Relaxed crystal structures

Hf6N5 (C2/m), relaxed in PBEsol:
{"group": "C2/m", "cell": {"a": 5.518, "b": 9.536, "c": 5.508, "beta": 109.62}, "sites": [["Hf", "4i", 0.2436, 0, 0.7559], ["Hf", "8j", 0.2466, 0.1713, 0.2478], ["N", "2a", 0, 0, 0], ["N", "4g", 0, 0.3328, 0], ["N", "4h", 0, 0.1646, 0.5]]}

Hf2Co2Zn (Immm), relaxed in r2SCAN:
{"group": "Immm", "cell": {"a": 4.082, "b": 5.106, "c": 7.399}, "sites": [["Hf", "4i", 0, 0, 0.2918], ["Co", "4g", 0, 0.2829, 0], ["Zn", "2b", 0, 0.5, 0.5]]}

Hf2Co2Zn (P4/mbm), relaxed in r2SCAN:
{"group": "P4/mbm", "cell": {"a": 6.92, "c": 3.281}, "sites": [["Hf", "4h", 0.1783, 0.6783, 0.5], ["Co", "4g", 0.3803, 0.8803, 0], ["Zn", "2a", 0, 0, 0]]}

Hf5Al3N (P63/mcm), relaxed in PBEsol:
{"group": "P6_3/mcm", "cell": {"a": 8.027, "c": 5.578}, "sites": [["Hf", "4d", "1/3", "2/3", 0], ["Hf", "6g", 0.2245, 0, 0.25], ["Al", "6g", 0.5969, 0, 0.25], ["N", "2b", 0, 0, 0]]}

Hf4BN3 (R-3m), relaxed in r2SCAN:
{"group": "R-3m", "cell": {"a": 3.255, "c": 31.89}, "sites": [["Hf", "6c", 0, 0, 0.126], ["Hf", "6c", 0, 0, 0.3757], ["B", "3a", 0, 0, 0], ["N", "6c", 0, 0, 0.2465], ["N", "3b", 0, 0, 0.5]]}
